Relaxed structures from a DFT study of the gas-phase ligand exchange MoOCl4 + AlH(CH3)2 → MoH(O)Cl3 + Al(CH3)2Cl

They can include metastable forms and fragments. Learned potentials proposed many of the starting structures.

The products' complex (1 Al, 2 C, 4 Cl, 7 H, 1 Mo and 1 O atoms, singlet), relaxed in ωB97X-D3(BJ):
16
pbc="F F F"
Mo -0.949 -1.885 1.655
Cl 1.228 -1.851 2.275
Cl -0.588 0.791 1.545
Cl -0.054 -1.641 -0.631
Cl -2.353 -1.369 3.292
O -1.307 -3.454 1.369
Al 0.316 0.669 -0.5
C -0.906 1.442 -1.797
H -0.607 1.201 -2.831
H -1.936 1.074 -1.654
H -0.936 2.542 -1.714
C 2.242 0.892 -0.419
H 2.515 1.941 -0.216
H 2.687 0.273 0.377
H 2.722 0.609 -1.372
H -2.074 -1.234 0.62

An intermediate (1 Al, 2 C, 4 Cl, 7 H, 1 Mo and 1 O atoms, singlet), relaxed in ωB97X-D3(BJ):
16
pbc="F F F"
Mo -0.377 0.183 -2.242
Cl 0.137 2.442 -1.706
Cl 1.794 -0.278 -0.92
Cl 1.054 0.214 -3.971
Cl -2.408 0.777 -2.89
O -0.659 -1.439 -2.077
Al 0.361 -0.166 0.772
C -0.26 -1.923 1.302
H -1.203 -1.862 1.871
H 0.482 -2.414 1.955
H -0.425 -2.58 0.434
C 0.544 1.439 1.836
H 1.322 1.301 2.606
H 0.82 2.307 1.22
H -0.396 1.675 2.364
H -0.787 0.323 -0.555

An intermediate (1 Al, 2 C, 4 Cl, 7 H, 1 Mo and 1 O atoms, singlet), relaxed in ωB97X-V:
16
pbc="F F F"
Mo -0.441 0.236 -2.254
Cl -0.607 2.473 -1.567
Cl 1.774 -0.252 -0.908
Cl 1.131 -0.04 -3.865
Cl -2.013 0.843 -3.788
O -1.164 -1.222 -2.007
Al 0.473 -0.201 0.886
C -0.208 -1.951 1.361
H -1.104 -1.881 2.001
H 0.552 -2.521 1.926
H -0.47 -2.546 0.47
C 0.642 1.429 1.914
H 1.507 1.363 2.6
H 0.794 2.307 1.266
H -0.252 1.61 2.535
H -0.613 0.353 -0.568

The reactants' complex (1 Al, 2 C, 4 Cl, 7 H, 1 Mo and 1 O atoms, singlet), relaxed in ωB97X-D3(BJ):
16
pbc="F F F"
Mo -1.929 -0.75 0.442
Cl -0.358 -0.056 2.206
Cl -1.029 -2.795 0.788
Cl -3.029 -1.318 -1.424
Cl -2.035 1.478 0.03
O -3.134 -0.839 1.537
Al 1.173 -0.091 0.463
C 1.81 1.747 0.337
H 0.991 2.454 0.122
H 2.561 1.86 -0.465
H 2.289 2.074 1.275
C 0.099 -0.562 -1.209
H -0.438 0.196 -1.794
H 1.135 -0.504 -1.612
H -0.204 -1.568 -1.527
H 2.097 -1.326 0.831
